Relaxed structures: Fd-3m ZrMo2(110) on Fm-3m HgF2(110)

1 cell of ZrMo2(110) on 2 of HgF2(110), with [1-10] along [001]; the film is strained by +3.3% and +3.3% in the plane and −2.9% along its normal. The learned potential PET-MAD placed the film on the substrate, for up to three pairs of terminations. DFT then relaxed up to 6 Å on each side of the interface, with the rest of the substrate held and the rest of the film rigid, and the same atoms of each slab alone.

The interface (48 F, 24 Hg, 20 Mo and 10 Zr atoms), relaxed in r2SCAN+rVV10:
102
Lattice="0 5.54 0 -7.8347 0 0 0 0 50.4" pbc="T T F"
F -7.446 1.44 7.508
F -3.529 1.44 7.508
F -4.311 4.096 7.516
F -0.393 4.096 7.516
Hg -5.877 2.766 7.628
Hg -1.959 2.766 7.628
F -5.686 1.333 9.636
F -1.769 1.333 9.636
F -6.069 4.19 9.642
F -2.151 4.19 9.642
Hg -3.922 5.534 9.563
Hg -0.005 5.534 9.563
F -7.764 1.396 11.592
F -3.847 1.396 11.592
Hg -5.875 2.77 11.597
Hg -1.957 2.77 11.597
F -3.988 4.145 11.595
F -0.071 4.145 11.595
Hg -3.917 0 13.546
Hg 0 0 13.546
F -5.876 1.385 13.546
F -1.959 1.385 13.546
F -5.876 4.155 13.546
F -1.959 4.155 13.546
F -3.917 1.385 15.505
F 0 1.385 15.505
Hg -5.876 2.77 15.505
Hg -1.959 2.77 15.505
F -3.917 4.155 15.505
F 0 4.155 15.505
Hg -3.917 0 17.463
Hg 0 0 17.463
F -5.876 1.385 17.463
F -1.959 1.385 17.463
F -5.876 4.155 17.463
F -1.959 4.155 17.463
F -3.917 1.385 19.422
F 0 1.385 19.422
Hg -5.876 2.77 19.422
Hg -1.959 2.77 19.422
F -3.917 4.155 19.422
F 0 4.155 19.422
Hg -3.917 0 21.381
Hg 0 0 21.381
F -5.876 1.385 21.381
F -1.959 1.385 21.381
F -5.876 4.155 21.381
F -1.959 4.155 21.381
F -3.917 1.385 23.339
F 0 1.385 23.339
Hg -5.876 2.77 23.339
Hg -1.959 2.77 23.339
F -3.917 4.155 23.339
F 0 4.155 23.339
F -5.881 4.194 25.204
Hg -3.935 0.048 25.334
F -5.897 1.356 25.268
Hg -7.83 5.515 25.255
F -1.935 1.392 25.353
F -1.997 4.215 25.371
Hg -5.878 2.815 27.127
Hg -1.879 2.764 27.211
F -7.747 1.341 27.303
F -4.009 1.691 27.341
F -7.638 4.184 27.357
F -4.318 4.529 27.465
Hg -0.334 0.21 29.203
Hg -3.086 4.078 29.29
F -5.548 2.658 30.032
F -2.99 1.266 30.141
F -0.225 2.905 30.05
F -5.521 5.314 30.097
Zr -6.77 3.993 31.279
Zr -4.767 1.27 31.419
Mo -1.892 2.684 31.435
Mo -1.856 5.509 31.498
Mo -7.743 1.225 32.7
Mo -3.687 4.01 32.683
Mo -5.792 2.63 33.867
Mo -5.76 5.379 33.889
Zr -2.797 1.25 33.972
Zr -0.862 4.007 33.95
Mo -3.83 4.017 35.245
Mo -7.73 1.234 35.259
Zr -4.801 1.243 36.538
Mo -1.853 2.626 36.537
Zr -6.74 4.013 36.54
Mo -1.854 5.399 36.539
Mo -7.73 1.246 37.842
Mo -3.81 4.014 37.838
Mo -5.768 2.627 39.131
Mo -5.767 5.396 39.129
Zr -2.809 1.244 39.158
Zr -0.892 4.014 39.158
Mo -7.699 1.243 40.428
Mo -3.836 4.014 40.429
Zr -4.795 1.244 41.665
Mo -1.848 2.621 41.748
Zr -6.738 4.013 41.664
Mo -1.851 5.391 41.749
Mo -0.006 1.235 42.808
Mo -3.694 4.006 42.81

The strained slab of Fd-3m ZrMo2(110) alone (20 Mo and 10 Zr atoms), relaxed in r2SCAN+rVV10:
30
Lattice="0 5.54 0 -7.8347 0 0 0 0 25.6" pbc="T T F"
Zr -4.71 1.304 7.177
Mo -1.716 2.643 7.161
Zr -6.732 4.073 7.177
Mo -1.882 5.405 7.164
Mo -7.752 1.335 8.264
Mo -3.697 4.101 8.266
Zr -2.762 1.33 9.6
Mo -5.706 2.729 9.564
Zr -0.85 4.102 9.601
Mo -5.743 5.5 9.566
Mo -7.677 1.339 10.896
Mo -3.773 4.108 10.894
Zr -4.757 1.335 12.167
Mo -1.808 2.717 12.166
Zr -6.695 4.105 12.169
Mo -1.81 5.491 12.168
Mo -7.686 1.337 13.471
Mo -3.766 4.105 13.467
Zr -2.764 1.336 14.787
Mo -5.724 2.719 14.76
Zr -0.847 4.106 14.786
Mo -5.722 5.488 14.758
Mo -7.655 1.335 16.057
Mo -3.791 4.105 16.058
Zr -4.751 1.336 17.294
Zr -6.693 4.105 17.293
Mo -1.804 2.713 17.377
Mo -1.806 5.483 17.378
Mo -7.797 1.327 18.437
Mo -3.65 4.098 18.439

The interface (48 F, 24 Hg, 20 Mo and 10 Zr atoms), relaxed in r2SCAN+rVV10:
102
Lattice="0 5.54 0 -7.8347 0 0 0 0 50.4" pbc="T T F"
F -7.446 1.44 7.381
F -3.529 1.44 7.381
F -4.311 4.096 7.389
F -0.393 4.096 7.389
Hg -5.877 2.766 7.5
Hg -1.959 2.766 7.5
Hg -3.922 5.534 9.435
Hg -0.005 5.534 9.435
F -5.686 1.333 9.508
F -1.769 1.333 9.508
F -6.069 4.19 9.514
F -2.151 4.19 9.514
F -7.764 1.396 11.465
F -3.847 1.396 11.465
Hg -5.875 2.77 11.469
Hg -1.957 2.77 11.469
F -3.988 4.145 11.467
F -0.071 4.145 11.467
Hg -3.917 0 13.419
Hg 0 0 13.419
F -5.876 1.385 13.419
F -1.959 1.385 13.419
F -5.876 4.155 13.419
F -1.959 4.155 13.419
F -3.917 1.385 15.377
F 0 1.385 15.377
Hg -5.876 2.77 15.377
Hg -1.959 2.77 15.377
F -3.917 4.155 15.377
F 0 4.155 15.377
Hg -3.917 0 17.336
Hg 0 0 17.336
F -5.876 1.385 17.336
F -1.959 1.385 17.336
F -5.876 4.155 17.336
F -1.959 4.155 17.336
F -3.917 1.385 19.295
F 0 1.385 19.295
Hg -5.876 2.77 19.295
Hg -1.959 2.77 19.295
F -3.917 4.155 19.295
F 0 4.155 19.295
Hg -3.917 0 21.253
Hg 0 0 21.253
F -5.876 1.385 21.253
F -1.959 1.385 21.253
F -5.876 4.155 21.253
F -1.959 4.155 21.253
F -3.917 1.385 23.212
F 0 1.385 23.212
Hg -5.876 2.77 23.212
Hg -1.959 2.77 23.212
F -3.917 4.155 23.212
F 0 4.155 23.212
Hg -3.937 0.002 25.116
F -1.849 1.141 25.053
F -5.812 4.198 25.073
Hg -7.785 5.41 25.227
F -5.894 1.393 25.339
F -2.197 3.956 25.266
Hg -1.734 2.409 26.932
F -0.041 3.936 26.972
Hg -5.603 2.839 27.121
F -3.521 0.861 27.25
F -7.737 1.16 27.573
F -2.441 3.582 28.696
Hg -4.672 4.773 28.743
Hg -6.877 0.721 29.589
F -3.911 1.777 30.125
F -1.31 2.068 30.44
F -1.431 4.977 30.497
F -6.602 3.393 30.556
Mo -2.987 3.54 30.672
Mo -5.41 4.95 31.728
Zr -2.543 0.797 31.771
Mo -5.42 1.971 31.803
Zr -0.434 3.502 31.921
Mo -7.244 0.721 33.122
Mo -3.41 3.513 33.07
Mo -1.434 2.096 34.344
Zr -4.405 0.712 34.362
Zr -6.312 3.478 34.378
Mo -1.431 4.884 34.356
Mo -7.306 0.703 35.681
Mo -3.388 3.475 35.652
Zr -2.395 0.698 36.961
Mo -5.344 2.084 36.96
Zr -0.456 3.467 36.96
Mo -5.343 4.85 36.958
Mo -7.314 0.698 38.248
Mo -3.356 3.469 38.216
Zr -4.433 0.7 39.54
Mo -1.411 2.063 39.558
Zr -6.334 3.467 39.581
Mo -1.414 4.87 39.559
Mo -3.422 3.467 40.748
Mo -7.372 0.704 40.963
Zr -2.586 0.698 42.031
Mo -5.472 2.038 42.035
Zr -0.585 3.471 42.03
Mo -5.46 4.902 42.024
Mo -3.68 3.47 43.093

The strained slab of Fd-3m ZrMo2(110) alone (20 Mo and 10 Zr atoms), relaxed in r2SCAN+rVV10:
30
Lattice="0 5.54 0 -7.8347 0 0 0 0 25.6" pbc="T T F"
Mo -3.364 3.096 6.606
Mo -5.173 1.687 7.647
Mo -5.169 4.528 7.658
Zr -2.327 0.336 7.754
Zr -0.314 3.106 7.766
Mo -6.989 0.339 8.861
Mo -3.193 3.104 8.997
Zr -4.197 0.336 10.241
Mo -1.207 1.71 10.22
Zr -6.097 3.105 10.201
Mo -1.206 4.502 10.221
Mo -7.105 0.335 11.507
Mo -3.19 3.106 11.548
Zr -2.196 0.336 12.806
Mo -5.146 1.722 12.805
Zr -0.258 3.106 12.804
Mo -5.144 4.489 12.803
Mo -7.116 0.336 14.092
Mo -3.158 3.107 14.06
Zr -4.235 0.338 15.384
Mo -1.213 1.701 15.402
Zr -6.136 3.105 15.425
Mo -1.216 4.508 15.403
Mo -3.224 3.105 16.592
Mo -7.174 0.342 16.807
Zr -2.387 0.336 17.875
Mo -5.274 1.676 17.879
Zr -0.387 3.109 17.874
Mo -5.262 4.541 17.869
Mo -3.482 3.108 18.937

The interface (48 F, 24 Hg, 20 Mo and 10 Zr atoms), relaxed in r2SCAN+rVV10:
102
Lattice="0 5.54 0 -7.8347 0 0 0 0 50.4" pbc="T T F"
F -7.446 1.44 7.677
F -3.529 1.44 7.677
F -4.311 4.096 7.685
F -0.393 4.096 7.685
Hg -5.877 2.766 7.797
Hg -1.959 2.766 7.797
Hg -3.922 5.534 9.732
Hg -0.005 5.534 9.732
F -5.686 1.333 9.805
F -1.769 1.333 9.805
F -6.069 4.19 9.811
F -2.151 4.19 9.811
F -7.764 1.396 11.762
F -3.847 1.396 11.762
Hg -5.875 2.77 11.766
Hg -1.957 2.77 11.766
F -3.988 4.145 11.764
F -0.071 4.145 11.764
Hg -3.917 0 13.715
Hg 0 0 13.715
F -5.876 1.385 13.715
F -1.959 1.385 13.715
F -5.876 4.155 13.715
F -1.959 4.155 13.715
F -3.917 1.385 15.674
F 0 1.385 15.674
Hg -5.876 2.77 15.674
Hg -1.959 2.77 15.674
F -3.917 4.155 15.674
F 0 4.155 15.674
Hg -3.917 0 17.633
Hg 0 0 17.633
F -5.876 1.385 17.633
F -1.959 1.385 17.633
F -5.876 4.155 17.633
F -1.959 4.155 17.633
F -3.917 1.385 19.591
F 0 1.385 19.591
Hg -5.876 2.77 19.591
Hg -1.959 2.77 19.591
F -3.917 4.155 19.591
F 0 4.155 19.591
Hg -3.917 0 21.55
Hg 0 0 21.55
F -5.876 1.385 21.55
F -1.959 1.385 21.55
F -5.876 4.155 21.55
F -1.959 4.155 21.55
F -3.917 1.385 23.509
F 0 1.385 23.509
Hg -5.876 2.77 23.509
Hg -1.959 2.77 23.509
F -3.917 4.155 23.509
F 0 4.155 23.509
Hg -3.9 5.522 25.426
Hg -0.018 0.034 25.466
F -5.922 1.318 25.46
F -2.02 1.4 25.473
F -5.776 4.139 25.467
F -1.916 4.203 25.534
Hg -5.87 2.715 27.31
F -4.038 1.3 27.446
Hg -2.001 2.805 27.429
F -0.193 1.655 27.486
F -7.477 4.381 27.509
F -3.807 4.02 27.7
F -6.143 1.391 29.435
Hg -3.612 0.282 29.463
Hg -7.832 3.921 29.718
F -5.318 3.763 30.454
F -3.013 3.16 30.937
F -1.223 1.235 31.073
Mo -5.764 1.764 31.352
Mo -1.911 4.832 31.456
Zr -4.791 4.647 32.317
Mo -7.543 0.61 32.504
Zr -2.829 1.822 32.534
Mo -7.651 3.404 32.622
Mo -1.826 4.683 33.833
Mo -5.68 1.912 33.865
Mo -3.743 0.506 35.141
Zr -0.807 1.931 35.123
Mo -3.772 3.286 35.122
Zr -6.687 4.692 35.124
Mo -5.712 1.924 36.424
Mo -1.798 4.696 36.428
Mo -7.674 0.539 37.729
Zr -2.787 1.923 37.728
Mo -7.673 3.306 37.727
Zr -4.725 4.693 37.73
Mo -5.703 1.927 39.017
Mo -1.807 4.693 39.018
Zr -0.78 1.916 40.293
Mo -3.749 3.315 40.348
Zr -6.719 4.699 40.291
Mo -3.755 0.54 40.352
Mo -5.726 1.917 41.667
Mo -1.771 4.711 41.679
Mo -7.672 3.304 42.642
Mo -7.71 0.518 42.718
Zr -2.734 1.929 42.725
Zr -4.791 4.697 42.718

The strained slab of Fd-3m ZrMo2(110) alone (20 Mo and 10 Zr atoms), relaxed in r2SCAN+rVV10:
30
Lattice="0 5.54 0 -7.8347 0 0 0 0 25.6" pbc="T T F"
Mo -5.798 1.891 7.162
Mo -1.728 4.66 7.164
Mo -7.68 0.506 8.192
Mo -7.681 3.277 8.192
Zr -2.785 1.892 8.329
Zr -4.74 4.661 8.329
Mo -5.712 1.891 9.536
Mo -1.815 4.661 9.538
Zr -0.804 1.892 10.83
Zr -6.722 4.662 10.831
Mo -3.763 0.506 10.872
Mo -3.763 3.276 10.871
Mo -5.72 1.891 12.132
Mo -1.806 4.663 12.136
Mo -7.681 0.506 13.436
Zr -2.794 1.89 13.436
Mo -7.68 3.273 13.434
Zr -4.732 4.66 13.437
Mo -5.71 1.894 14.724
Mo -1.814 4.66 14.725
Zr -0.788 1.883 16.001
Zr -6.727 4.667 15.998
Mo -3.762 0.507 16.06
Mo -3.756 3.282 16.055
Mo -5.733 1.884 17.375
Mo -1.779 4.678 17.387
Mo -7.68 3.271 18.35
Mo -7.718 0.486 18.426
Zr -2.742 1.896 18.432
Zr -4.798 4.664 18.425
